Relaxed structures from a DFT study of these cases:
- tetrakis(dimethylamido)hafnium adsorbed on a full inhibitor layer of thiophene (bound by thiophene → C4H4S*; 2.7 per nm²) on bare W(110)
- the reaction Hf(NMe2)4 → C8H23HfN4* + H* (by C-H scission; Hf(NMe2)4 = tetrakis(dimethylamido)hafnium) at a full inhibitor layer of thiophene (bound by thiophene → C4H4S*; 2.7 per nm²) on bare W(110)
- the reaction Hf(NMe2)4 → Hf(NMe2)3* + NMe2* (Hf(NMe2)4 = tetrakis(dimethylamido)hafnium) at a full inhibitor layer of thiophene (bound by thiophene → C4H4S*; 2.7 per nm²) on bare W(110)
- tetrakis(dimethylamido)hafnium adsorbed on a full inhibitor layer of thiophene (bound by thiophene → C4H4S*; 2.7 per nm²), less one molecule per cell, on bare W(110)
- the reaction Hf(NMe2)4 → C8H23HfN4* + H* (by C-H scission; Hf(NMe2)4 = tetrakis(dimethylamido)hafnium) at a full inhibitor layer of thiophene (bound by thiophene → C4H4S*; 2.7 per nm²), less one molecule per cell, on bare W(110)

They can include metastable forms and reference structures, such as a clean host or a free molecule. Learned potentials proposed many of the starting structures, and made any amorphous part.

A slab (C24H40HfN4S4W84), relaxed in r2SCAN+rVV10 with the first 42 atoms held:
157
Lattice="12.9382 0 0 -5.9863 11.47 0 0 0 30" pbc="T T F"
W 3.862 0.273 6
W 11.586 0.819 6
W 6.373 1.365 6
W 1.159 1.912 6
W 8.883 2.458 6
W 3.669 3.004 6
W -1.545 3.55 6
W 6.179 4.096 6
W 0.965 4.643 6
W 8.69 5.189 6
W 3.476 5.735 6
W -1.738 6.281 6
W 5.986 6.827 6
W 0.772 7.374 6
W 8.497 7.92 6
W 3.283 8.466 6
W -1.931 9.012 6
W 5.793 9.558 6
W 0.579 10.104 6
W -4.635 10.651 6
W 3.09 11.197 6
W 0 0 8.235
W 7.724 0.546 8.235
W 2.51 1.092 8.235
W 10.235 1.639 8.235
W 5.021 2.185 8.235
W -0.193 2.731 8.235
W 7.531 3.277 8.235
W 2.317 3.823 8.235
W 10.042 4.37 8.235
W 4.828 4.916 8.235
W -0.386 5.462 8.235
W 7.338 6.008 8.235
W 2.124 6.554 8.235
W -3.09 7.101 8.235
W 4.635 7.647 8.235
W -0.579 8.193 8.235
W 7.145 8.739 8.235
W 1.931 9.285 8.235
W -3.283 9.832 8.235
W 4.441 10.378 8.235
W -0.772 10.924 8.235
W 1.163 1.911 10.441
W 3.863 0.267 10.505
W 11.565 0.81 10.476
W 6.365 1.357 10.483
W 8.892 2.456 10.471
W 3.662 3.009 10.485
W -1.534 3.578 10.477
W 6.161 4.061 10.477
W 0.963 4.632 10.465
W 8.683 5.197 10.466
W 3.471 5.744 10.45
W -1.745 6.278 10.477
W 5.997 6.814 10.454
W 0.778 7.357 10.474
W 8.505 7.943 10.458
W 3.301 8.495 10.476
W -1.92 9.01 10.47
W 5.79 9.548 10.468
W 0.581 10.116 10.462
W -4.636 10.657 10.462
W 3.084 11.192 10.468
W 0.039 0.025 12.625
W 10.284 1.642 12.633
W 2.307 3.836 12.633
W 7.316 6.04 12.605
W 2.137 6.571 12.608
W -3.121 7.051 12.648
W -0.579 8.228 12.636
W 7.092 8.678 12.624
W 7.746 0.568 12.687
W 2.506 1.082 12.694
W -0.162 2.689 12.662
W 7.585 3.301 12.673
W 10.026 4.33 12.739
W 4.825 4.967 12.691
W 4.602 7.601 12.697
W 1.898 9.296 12.678
W -3.372 9.77 12.747
W -0.807 10.926 12.727
W 4.955 2.194 12.809
W -0.305 5.51 12.775
W 4.528 10.408 12.789
C 5.373 9.015 14.24
C -4.327 11.117 14.17
C 4.162 3.576 14.281
C 0.48 4.106 14.254
S -1.956 5.877 14.525
S -1.735 9.352 14.521
S 2.839 10.698 14.541
S 6.665 1.97 14.555
C 11.175 3.054 14.604
C 6.313 4.772 14.613
H -5.391 11.09 14.581
C 3.122 7.917 14.654
H 6.398 9.035 14.706
C -0.314 3.052 14.828
H 3.196 3.362 14.767
C 7.269 3.654 14.752
C 10.317 4.228 14.837
H 1.442 4.262 14.773
C 2.155 9.03 14.783
C 2.433 0.592 14.946
C 4.888 4.658 14.873
C 4.565 8.003 14.871
C -1.148 11.023 14.894
H 10.686 2.139 14.989
H 6.754 5.708 14.994
C 3.841 0.588 15.079
H 2.689 6.991 15.067
H 1.906 1.341 15.535
H 4.405 5.358 15.547
H 4.223 1.437 15.636
H 0.085 2.364 15.569
H 7.982 3.719 15.562
H 5.025 7.306 15.567
H 1.405 8.97 15.568
H -0.305 11.039 15.582
H 9.628 4.219 15.672
H 8.627 7.702 15.687
H 11.186 0.135 15.991
H 7.617 6.614 16.655
C 8.367 7.409 16.716
H 6.797 11.262 16.664
H -3.709 9.966 16.77
C 11.747 0.018 16.931
H 9.276 6.979 17.168
H 3.319 6.11 17.286
H 11.735 0.991 17.452
N 7.858 8.519 17.487
H 3.155 10.855 17.476
H 3.06 7.805 17.715
C -4.062 9.528 17.714
N 5.218 10.439 17.759
H 5.528 5.061 17.855
C 3.517 6.873 18.057
H -3.187 9.114 18.238
N 4.931 7.051 18.285
H -4.456 10.345 18.33
C 3.902 10.752 18.277
Hf 6.073 8.736 18.437
C 5.586 5.813 18.658
H 9.891 0.219 18.855
H 6.652 5.98 18.862
H 2.991 6.544 18.966
H 3.554 9.96 18.952
H 5.147 5.365 19.562
H 6.605 11.216 20.142
N 6.427 9.142 20.412
C 6.712 10.464 20.928
H 6.292 7.147 21.062
H -5.204 10.538 21.331
C 6.517 8.142 21.453
H 6.025 10.736 21.744
H 7.522 8.104 21.902
H 5.806 8.341 22.27

A slab (C24H40HfN4S4W84), relaxed in r2SCAN+rVV10 with the first 42 atoms held:
157
Lattice="12.9382 0 0 -5.9863 11.47 0 0 0 30" pbc="T T F"
W 3.862 0.273 6
W 11.586 0.819 6
W 6.373 1.365 6
W 1.159 1.912 6
W 8.883 2.458 6
W 3.669 3.004 6
W -1.545 3.55 6
W 6.179 4.096 6
W 0.965 4.643 6
W 8.69 5.189 6
W 3.476 5.735 6
W -1.738 6.281 6
W 5.986 6.827 6
W 0.772 7.374 6
W 8.497 7.92 6
W 3.283 8.466 6
W -1.931 9.012 6
W 5.793 9.558 6
W 0.579 10.104 6
W -4.635 10.651 6
W 3.09 11.197 6
W 0 0 8.235
W 7.724 0.546 8.235
W 2.51 1.092 8.235
W 10.235 1.639 8.235
W 5.021 2.185 8.235
W -0.193 2.731 8.235
W 7.531 3.277 8.235
W 2.317 3.823 8.235
W 10.042 4.37 8.235
W 4.828 4.916 8.235
W -0.386 5.462 8.235
W 7.338 6.008 8.235
W 2.124 6.554 8.235
W -3.09 7.101 8.235
W 4.635 7.647 8.235
W -0.579 8.193 8.235
W 7.145 8.739 8.235
W 1.931 9.285 8.235
W -3.283 9.832 8.235
W 4.441 10.378 8.235
W -0.772 10.924 8.235
W 1.162 1.911 10.442
W 3.471 5.743 10.45
W 3.863 0.268 10.506
W 11.565 0.808 10.476
W 6.365 1.358 10.482
W 8.893 2.457 10.471
W 3.661 3.01 10.484
W -1.535 3.577 10.477
W 6.161 4.062 10.477
W 0.963 4.632 10.465
W 8.683 5.198 10.467
W -1.745 6.277 10.476
W 5.997 6.814 10.454
W 0.778 7.357 10.474
W 8.504 7.943 10.46
W 3.301 8.495 10.476
W -1.919 9.01 10.47
W 5.79 9.549 10.469
W 0.581 10.116 10.462
W -4.635 10.657 10.462
W 3.085 11.192 10.469
W 0.04 0.024 12.626
W 10.282 1.642 12.634
W 2.305 3.835 12.634
W 7.315 6.039 12.606
W 2.136 6.572 12.607
W -3.121 7.053 12.648
W -0.576 8.228 12.635
W 7.093 8.676 12.626
W 7.746 0.571 12.686
W 2.505 1.083 12.693
W -0.163 2.687 12.66
W 7.585 3.301 12.676
W 10.026 4.331 12.742
W 4.821 4.967 12.691
W 4.606 7.6 12.694
W 1.9 9.296 12.682
W -3.372 9.769 12.748
W -0.806 10.927 12.724
W 4.955 2.195 12.811
W -0.304 5.509 12.774
W 4.53 10.408 12.791
C 5.369 9.01 14.243
C -4.326 11.12 14.169
C 4.163 3.578 14.287
C 0.475 4.104 14.252
S -1.952 5.884 14.524
S -1.729 9.353 14.517
S 2.838 10.702 14.543
S 6.665 1.97 14.557
C 11.168 3.061 14.607
C 6.314 4.772 14.602
C 3.109 7.92 14.623
H -5.391 11.094 14.579
H 6.392 9.02 14.714
C -0.321 3.051 14.827
H 3.2 3.361 14.776
C 7.27 3.655 14.751
C 10.314 4.238 14.841
H 1.437 4.261 14.772
C 2.149 9.037 14.784
C 4.89 4.66 14.875
C 4.554 7.999 14.864
C -1.147 11.027 14.892
C 2.434 0.591 14.95
H 10.678 2.147 14.991
H 6.756 5.71 14.977
H 2.667 6.991 15.023
C 3.839 0.587 15.09
H 1.905 1.343 15.533
H 0.077 2.363 15.569
H 7.98 3.723 15.564
H 4.415 5.355 15.561
H 5.001 7.302 15.57
H 1.404 8.972 15.574
H -0.301 11.043 15.575
H 4.219 1.432 15.654
H 9.626 4.233 15.676
H 8.439 6.991 15.822
H 11.056 0.182 16.041
H -3.954 9.492 16.351
H 6.684 11.296 16.655
C 8.177 6.929 16.892
C 11.641 0.035 16.961
H 7.426 6.144 17.015
H 3.089 6.164 17.291
H 9.091 6.613 17.424
N 7.678 8.184 17.396
C -4.251 9.227 17.375
H 11.643 0.987 17.517
H 2.982 7.922 17.461
H 3.073 10.832 17.488
N 5.138 10.422 17.762
H -3.345 8.925 17.924
H -4.628 10.14 17.857
C 3.303 7.008 17.968
H 5.086 4.993 18.296
N 4.703 7.077 18.309
C 3.817 10.701 18.288
Hf 5.974 8.678 18.37
H 9.791 0.142 18.907
H 2.667 6.866 18.856
H 3.466 9.875 18.922
C 5.156 5.866 18.964
H 6.206 5.956 19.268
H 4.573 5.64 19.87
H 8.084 7.465 20.181
N 6.596 8.943 20.302
H 5.274 10.508 20.767
C 7.645 8.152 20.91
C 6.053 9.903 21.237
H -4.479 8.786 21.295
H 6.828 10.593 21.606
H 7.275 7.553 21.757
H 5.611 9.414 22.119

A slab (C24H40HfN4S4W84), relaxed in r2SCAN+rVV10 with the first 42 atoms held:
157
Lattice="12.9382 0 0 -5.9863 11.47 0 0 0 30" pbc="T T F"
W 3.862 0.273 6
W 11.586 0.819 6
W 6.373 1.365 6
W 1.159 1.912 6
W 8.883 2.458 6
W 3.669 3.004 6
W -1.545 3.55 6
W 6.179 4.096 6
W 0.965 4.643 6
W 8.69 5.189 6
W 3.476 5.735 6
W -1.738 6.281 6
W 5.986 6.827 6
W 0.772 7.374 6
W 8.497 7.92 6
W 3.283 8.466 6
W -1.931 9.012 6
W 5.793 9.558 6
W 0.579 10.104 6
W -4.635 10.651 6
W 3.09 11.197 6
W 0 0 8.235
W 7.724 0.546 8.235
W 2.51 1.092 8.235
W 10.235 1.639 8.235
W 5.021 2.185 8.235
W -0.193 2.731 8.235
W 7.531 3.277 8.235
W 2.317 3.823 8.235
W 10.042 4.37 8.235
W 4.828 4.916 8.235
W -0.386 5.462 8.235
W 7.338 6.008 8.235
W 2.124 6.554 8.235
W -3.09 7.101 8.235
W 4.635 7.647 8.235
W -0.579 8.193 8.235
W 7.145 8.739 8.235
W 1.931 9.285 8.235
W -3.283 9.832 8.235
W 4.441 10.378 8.235
W -0.772 10.924 8.235
W 1.168 1.91 10.443
W 3.868 0.268 10.503
W 11.574 0.809 10.478
W 6.369 1.359 10.473
W 8.897 2.451 10.455
W 3.666 3.013 10.487
W -1.531 3.578 10.474
W 6.157 4.062 10.476
W 0.956 4.633 10.469
W 8.688 5.195 10.454
W 3.465 5.744 10.455
W -1.745 6.284 10.472
W 5.991 6.811 10.454
W 0.773 7.359 10.479
W 8.504 7.941 10.471
W 3.299 8.497 10.476
W -1.924 9.011 10.477
W 5.791 9.548 10.469
W 0.584 10.117 10.46
W -4.628 10.656 10.468
W 3.086 11.195 10.472
W 0.063 0.014 12.626
W 10.302 1.632 12.619
W 7.581 3.306 12.621
W 2.3 3.841 12.626
W 7.296 6.008 12.591
W 2.12 6.577 12.606
W -0.584 8.225 12.64
W 7.091 8.7 12.638
W 7.747 0.578 12.683
W 2.521 1.08 12.686
W -0.167 2.7 12.669
W 10.027 4.326 12.681
W 4.817 4.977 12.713
W -3.095 7.043 12.688
W 4.581 7.61 12.689
W 1.901 9.31 12.676
W -0.785 10.947 12.711
W 4.98 2.212 12.812
W -0.343 5.518 12.802
W -3.357 9.774 12.789
W 4.55 10.408 12.798
H 8.094 7.301 13.683
C 0.503 4.114 14.25
C -4.289 11.144 14.198
C 4.111 3.564 14.26
C 5.347 9.016 14.25
S -1.665 9.396 14.515
S 2.847 10.731 14.536
S 6.711 2.118 14.587
C 11.265 2.949 14.618
S -2.006 5.786 14.619
C 3.098 7.939 14.64
H -5.358 11.145 14.603
H 3.129 3.308 14.696
C 7.204 3.88 14.678
H 1.48 4.285 14.739
C 6.147 4.907 14.743
H 6.378 9.04 14.695
C -0.243 3.033 14.845
C 10.32 4.07 14.768
C 2.15 9.064 14.782
C 4.748 4.658 14.923
C 4.541 7.995 14.866
C -1.08 11.069 14.881
C 2.488 0.624 14.952
H 10.818 2.014 15.004
H 2.653 7.009 15.031
C 3.9 0.626 15.069
H 6.493 5.825 15.227
H 7.976 4.009 15.428
H 1.975 1.388 15.533
H 0.217 2.323 15.528
H -0.219 11.106 15.546
H 4.281 1.481 15.619
H 9.588 3.98 15.556
H 4.165 5.328 15.55
H 4.988 7.28 15.553
H 1.403 9.022 15.571
H 8.436 7.051 15.722
H 0.857 6.353 15.865
H 8.215 8.9 15.899
C 8.763 7.994 16.147
H -0.236 7.52 16.566
C 0.427 6.676 16.824
N -3.159 8.016 16.951
H -3.19 10.13 16.954
H 1.097 4.081 17.132
H 9.047 2.651 17.323
H 7.206 4.279 17.53
N -0.314 5.613 17.465
H 1.228 7.073 17.467
C -2.779 9.302 17.536
Hf -2.252 6.115 17.614
H -1.693 9.394 17.556
H 10.688 3.157 17.717
N 9.254 4.696 17.84
C 0.521 4.543 17.947
C 9.636 3.303 17.987
H 7.567 5.946 17.981
C 7.856 4.906 18.157
H -0.081 3.761 18.414
H -3.141 9.352 18.565
H 1.241 4.905 18.697
H 9.493 2.945 19.016
H 7.631 4.667 19.207
N -2.118 6.88 19.496
H -0.032 7.036 19.631
H 8.726 6.902 19.739
C -0.924 7.286 20.205
C -3.3 7.144 20.289
H -0.918 8.371 20.395
H -3.363 8.202 20.587
H -3.306 6.551 21.216
H -0.851 6.792 21.185

A slab (C24H40HfN4S4W84), relaxed in r2SCAN+rVV10 with the first 42 atoms held:
157
Lattice="12.9382 0 0 -5.9863 11.47 0 0 0 30" pbc="T T F"
W 3.862 0.273 6
W 11.586 0.819 6
W 6.373 1.365 6
W 1.159 1.912 6
W 8.883 2.458 6
W 3.669 3.004 6
W -1.545 3.55 6
W 6.179 4.096 6
W 0.965 4.643 6
W 8.69 5.189 6
W 3.476 5.735 6
W -1.738 6.281 6
W 5.986 6.827 6
W 0.772 7.374 6
W 8.497 7.92 6
W 3.283 8.466 6
W -1.931 9.012 6
W 5.793 9.558 6
W 0.579 10.104 6
W -4.635 10.651 6
W 3.09 11.197 6
W 0 0 8.235
W 7.724 0.546 8.235
W 2.51 1.092 8.235
W 10.235 1.639 8.235
W 5.021 2.185 8.235
W -0.193 2.731 8.235
W 7.531 3.277 8.235
W 2.317 3.823 8.235
W 10.042 4.37 8.235
W 4.828 4.916 8.235
W -0.386 5.462 8.235
W 7.338 6.008 8.235
W 2.124 6.554 8.235
W -3.09 7.101 8.235
W 4.635 7.647 8.235
W -0.579 8.193 8.235
W 7.145 8.739 8.235
W 1.931 9.285 8.235
W -3.283 9.832 8.235
W 4.441 10.378 8.235
W -0.772 10.924 8.235
W 1.156 1.904 10.446
W 0.967 4.625 10.446
W 3.477 5.745 10.445
W 3.859 0.268 10.492
W 11.572 0.815 10.463
W 6.353 1.356 10.453
W 8.892 2.451 10.476
W 3.662 3.012 10.471
W -1.529 3.568 10.482
W 6.162 4.069 10.478
W 8.692 5.192 10.462
W -1.739 6.276 10.458
W 6.015 6.844 10.486
W 0.789 7.373 10.472
W 8.494 7.948 10.483
W 3.287 8.494 10.457
W -1.923 9.003 10.466
W 5.813 9.539 10.47
W 0.576 10.115 10.465
W -4.642 10.631 10.464
W 3.079 11.185 10.505
W 7.567 3.32 12.643
W 2.305 3.812 12.616
W 7.316 6.039 12.622
W 2.139 6.585 12.583
W -3.105 7.046 12.617
W -0.559 8.237 12.615
W -5.928 11.416 12.611
W 7.643 0.568 12.678
W 2.5 1.061 12.664
W 10.283 1.641 12.651
W -0.176 2.667 12.685
W 10.035 4.322 12.746
W 4.808 4.953 12.684
W -0.293 5.5 12.721
W 4.61 7.641 12.669
W -3.35 9.745 12.736
W 4.543 10.371 12.67
W -0.795 10.94 12.732
W 4.958 2.195 12.785
W 1.902 9.285 12.838
W 7.136 8.538 13.335
C -4.286 11.095 14.136
C 4.097 3.527 14.23
C 0.531 4.136 14.201
C 5.192 8.949 14.271
S 9.338 0.202 14.364
S -1.886 5.908 14.484
S -1.709 9.363 14.513
H -5.378 11.091 14.522
S 6.635 2.047 14.559
C 2.922 7.805 14.553
C 11.244 3.11 14.729
H 3.118 3.273 14.677
C 7.198 3.78 14.711
H 1.5 4.319 14.703
C 6.159 4.828 14.733
H 4.996 9.964 14.684
C 10.367 4.274 14.848
H 2.494 6.79 14.774
C 4.398 7.822 14.785
C 2.442 0.565 14.938
C -0.25 3.119 14.854
C 4.753 4.609 14.895
C 2 8.913 14.912
C -1.137 11.026 14.9
C 3.848 0.578 15.086
H 10.779 2.236 15.179
H 6.509 5.759 15.189
H 8.647 6.437 15.214
N 7.56 8.233 15.278
H 1.031 8.533 15.272
H 1.897 1.304 15.521
H 7.945 3.857 15.494
H 4.176 5.287 15.516
H 4.839 7.134 15.498
H 4.221 1.435 15.638
H 0.194 2.447 15.584
H -0.269 11.047 15.557
H 9.653 4.292 15.664
C 8.438 7.256 15.895
H 11.562 0.432 15.964
H 6.519 9.934 15.994
H -3.545 7.706 16.201
C 7.145 9.128 16.348
Hf 2.721 10.027 16.734
H 7.962 6.849 16.801
H -4.899 9.572 16.812
C 11.38 0.516 17.039
H 1.288 7.318 17.067
H 6.6 8.586 17.132
H 11.245 1.584 17.276
H 2.686 6.266 17.316
N 4.25 11.208 17.439
H 5.978 1.218 17.513
H 7.743 1.325 17.525
N 1.002 10.833 17.476
H 12.295 0.192 17.559
H -0.062 9.023 17.633
C 2.148 7.143 17.716
H -1.071 10.471 17.672
N 3.016 8.3 17.787
C 6.894 0.746 17.899
C -0.105 10.053 17.993
H 4.73 7.142 18.211
C 4.163 7.997 18.617
H 1.769 6.86 18.709
H 4.841 8.847 18.675
C 4.037 11.356 18.873
H 6.871 0.837 18.996
H 9.836 0.934 19.148
H -0.106 10.028 19.093
H 3.172 10.77 19.211
H 4.905 11.011 19.454
H 3.865 7.722 19.641

A slab (C20H36HfN4S3W84), relaxed in r2SCAN+rVV10 with the first 42 atoms held:
148
Lattice="12.9382 0 0 -5.9863 11.47 0 0 0 27.5" pbc="T T F"
W 3.862 0.273 6
W 11.586 0.819 6
W 6.373 1.365 6
W 1.159 1.912 6
W 8.883 2.458 6
W 3.669 3.004 6
W -1.545 3.55 6
W 6.179 4.096 6
W 0.965 4.643 6
W 8.69 5.189 6
W 3.476 5.735 6
W -1.738 6.281 6
W 5.986 6.827 6
W 0.772 7.374 6
W 8.497 7.92 6
W 3.283 8.466 6
W -1.931 9.012 6
W 5.793 9.558 6
W 0.579 10.104 6
W -4.635 10.651 6
W 3.09 11.197 6
W 0 0 8.235
W 7.724 0.546 8.235
W 2.51 1.092 8.235
W 10.235 1.639 8.235
W 5.021 2.185 8.235
W -0.193 2.731 8.235
W 7.531 3.277 8.235
W 2.317 3.823 8.235
W 10.042 4.37 8.235
W 4.828 4.916 8.235
W -0.386 5.462 8.235
W 7.338 6.008 8.235
W 2.124 6.554 8.235
W -3.09 7.101 8.235
W 4.635 7.647 8.235
W -0.579 8.193 8.235
W 7.145 8.739 8.235
W 1.931 9.285 8.235
W -3.283 9.832 8.235
W 4.441 10.378 8.235
W -0.772 10.924 8.235
W 1.16 1.916 10.429
W 3.853 0.254 10.473
W 11.57 0.806 10.488
W 6.357 1.366 10.474
W 8.883 2.469 10.481
W 3.675 3.006 10.471
W -1.537 3.581 10.476
W 6.181 4.093 10.466
W 0.965 4.636 10.474
W 8.691 5.207 10.462
W 3.483 5.732 10.47
W -1.743 6.282 10.481
W 6.003 6.821 10.451
W 0.779 7.358 10.485
W 8.503 7.946 10.474
W 3.298 8.49 10.473
W -1.925 9.013 10.484
W 5.788 9.554 10.473
W 0.579 10.109 10.452
W -4.632 10.657 10.477
W 3.077 11.2 10.479
W 2.531 1.162 12.643
W -0.185 2.686 12.643
W 7.518 3.238 12.629
W 4.801 4.893 12.642
W 7.316 5.982 12.609
W 2.136 6.575 12.641
W 7.102 8.699 12.633
W 0.067 0.02 12.652
W 7.766 0.578 12.66
W 10.272 1.638 12.656
W 5.033 2.225 12.651
W 2.298 3.873 12.655
W 9.987 4.341 12.715
W -3.113 7.071 12.665
W 4.629 7.579 12.663
W -0.59 8.235 12.661
W 1.904 9.28 12.685
W -0.746 10.966 12.694
W -0.334 5.525 12.783
W -3.364 9.792 12.798
W 4.554 10.413 12.79
C 0.522 4.085 14.205
C 5.349 8.979 14.224
C -4.167 11.252 14.221
S -1.649 9.474 14.549
S 2.835 10.761 14.529
C 4.112 0.803 14.6
C 11.202 3.019 14.608
S -2.023 5.82 14.551
C 3.05 7.959 14.601
H 1.56 4.123 14.661
H 6.373 8.958 14.697
H -5.192 11.245 14.695
C 2.657 0.796 14.817
C -0.283 3.062 14.821
C 10.253 4.137 14.814
H 6.986 5.903 14.828
C 4.504 7.977 14.824
C 2.123 9.099 14.789
C -0.95 11.138 14.799
H 4.577 1.738 14.972
H 10.762 2.082 15
H 2.588 7.034 14.998
H 4.648 5.036 15.277
H 2.248 1.526 15.513
H 0.145 2.348 15.521
H 4.931 7.235 15.495
H 9.543 4.068 15.629
H 1.376 9.048 15.577
H -0.188 11.197 15.571
H 7.446 4.452 15.744
C 7.197 5.515 15.874
H -4.555 9.173 16.007
H 8.081 6.057 16.224
C 4.969 4.852 16.332
H 6.222 10.598 16.313
H 5.253 3.789 16.373
N 6.06 5.711 16.714
H 4.097 5.014 16.97
C -4.674 8.975 17.082
H 8.746 8.011 17.286
H 3.666 8.487 17.26
C 6.25 10.26 17.361
N 6.872 8.961 17.501
H -4.1 9.743 17.623
H 5.219 10.238 17.72
H 2.408 7.398 17.853
H 6.792 11.024 17.939
Hf 6.111 7.195 18.164
C 3.238 8.05 18.169
H 2.805 8.872 18.759
N 4.241 7.321 18.922
H 6.666 4.504 19.359
N 7.359 6.475 19.59
H 8.384 4.63 19.768
C 7.392 5.071 19.949
H 2.877 6.056 19.923
H 8.309 8.294 20.032
C 3.702 6.751 20.138
H -3.577 6.871 20.156
C 8.34 7.244 20.329
H 4.477 6.203 20.677
H 3.307 7.528 20.808
H 7.156 4.917 21.013
H 8.156 7.195 21.412

A slab (C20H36HfN4S3W84), relaxed in r2SCAN+rVV10 with the first 42 atoms held:
148
Lattice="12.9382 0 0 -5.9863 11.47 0 0 0 27.5" pbc="T T F"
W 3.862 0.273 6
W 11.586 0.819 6
W 6.373 1.365 6
W 1.159 1.912 6
W 8.883 2.458 6
W 3.669 3.004 6
W -1.545 3.55 6
W 6.179 4.096 6
W 0.965 4.643 6
W 8.69 5.189 6
W 3.476 5.735 6
W -1.738 6.281 6
W 5.986 6.827 6
W 0.772 7.374 6
W 8.497 7.92 6
W 3.283 8.466 6
W -1.931 9.012 6
W 5.793 9.558 6
W 0.579 10.104 6
W -4.635 10.651 6
W 3.09 11.197 6
W 0 0 8.235
W 7.724 0.546 8.235
W 2.51 1.092 8.235
W 10.235 1.639 8.235
W 5.021 2.185 8.235
W -0.193 2.731 8.235
W 7.531 3.277 8.235
W 2.317 3.823 8.235
W 10.042 4.37 8.235
W 4.828 4.916 8.235
W -0.386 5.462 8.235
W 7.338 6.008 8.235
W 2.124 6.554 8.235
W -3.09 7.101 8.235
W 4.635 7.647 8.235
W -0.579 8.193 8.235
W 7.145 8.739 8.235
W 1.931 9.285 8.235
W -3.283 9.832 8.235
W 4.441 10.378 8.235
W -0.772 10.924 8.235
W 1.161 1.917 10.43
W 3.853 0.255 10.473
W 11.57 0.805 10.489
W 6.358 1.366 10.474
W 8.883 2.469 10.481
W 3.675 3.006 10.471
W -1.537 3.581 10.477
W 6.181 4.093 10.467
W 0.965 4.636 10.474
W 8.691 5.207 10.462
W 3.483 5.733 10.472
W -1.743 6.282 10.481
W 6.002 6.821 10.451
W 0.778 7.357 10.484
W 8.503 7.945 10.474
W 3.299 8.489 10.474
W -1.925 9.012 10.483
W 5.789 9.553 10.474
W 0.579 10.109 10.45
W -4.632 10.657 10.477
W 3.078 11.201 10.477
W 2.531 1.162 12.645
W 5.033 2.226 12.65
W -0.185 2.686 12.645
W 7.518 3.237 12.629
W 4.802 4.892 12.642
W 7.317 5.981 12.61
W 2.136 6.577 12.642
W 7.104 8.696 12.633
W 0.068 0.018 12.651
W 7.767 0.577 12.66
W 10.273 1.637 12.656
W 2.299 3.874 12.655
W 9.987 4.34 12.717
W -3.111 7.07 12.665
W 4.63 7.577 12.667
W -0.591 8.235 12.659
W 1.905 9.282 12.68
W -0.747 10.967 12.692
W -0.333 5.524 12.783
W -3.364 9.792 12.798
W 4.555 10.409 12.79
C 0.524 4.087 14.205
C 5.357 8.979 14.226
C -4.168 11.25 14.221
S -1.649 9.476 14.549
S 2.838 10.754 14.528
C 4.106 0.806 14.611
C 11.208 3.016 14.617
S -2.021 5.82 14.554
C 3.069 7.949 14.624
H 1.563 4.126 14.659
H 6.385 8.961 14.691
H -5.196 11.244 14.689
C 2.652 0.795 14.82
C -0.278 3.062 14.823
C 10.258 4.134 14.815
H 6.986 5.858 14.813
C 4.52 7.976 14.834
C 2.135 9.087 14.785
C -0.953 11.142 14.797
H 4.569 1.74 14.986
H 10.77 2.08 15.013
H 2.614 7.028 15.031
H 4.649 5.031 15.305
H 2.237 1.528 15.508
H 0.155 2.346 15.519
H 4.96 7.235 15.497
H 9.544 4.064 15.627
H 1.383 9.039 15.568
H -0.188 11.199 15.565
H 7.448 4.417 15.739
C 7.211 5.484 15.862
H -4.537 9.135 15.938
H 8.107 6.019 16.191
H 6.252 10.564 16.342
H 5.251 3.787 16.406
C 4.982 4.854 16.356
N 6.09 5.701 16.716
H 4.122 5.034 17.006
C -4.608 8.926 17.015
H -4.131 7.952 17.186
H 3.778 8.405 17.294
C 6.344 10.234 17.389
N 6.96 8.93 17.501
H -3.995 9.678 17.537
H 5.338 10.226 17.814
H 6.93 10.996 17.924
H 2.519 7.378 17.989
Hf 6.214 7.167 18.183
C 3.368 8.033 18.24
H 2.967 8.901 18.785
N 4.38 7.335 19.011
H 6.613 4.535 19.45
N 7.504 6.438 19.566
H 8.364 4.505 19.702
H -3.362 6.668 19.933
H 8.638 8.173 19.882
C 7.439 5.044 19.958
H 3.031 6.165 20.14
C 8.611 7.127 20.194
C 3.872 6.859 20.279
H 4.656 6.339 20.832
H 3.51 7.687 20.905
H 7.284 4.934 21.041
H 8.527 7.105 21.29
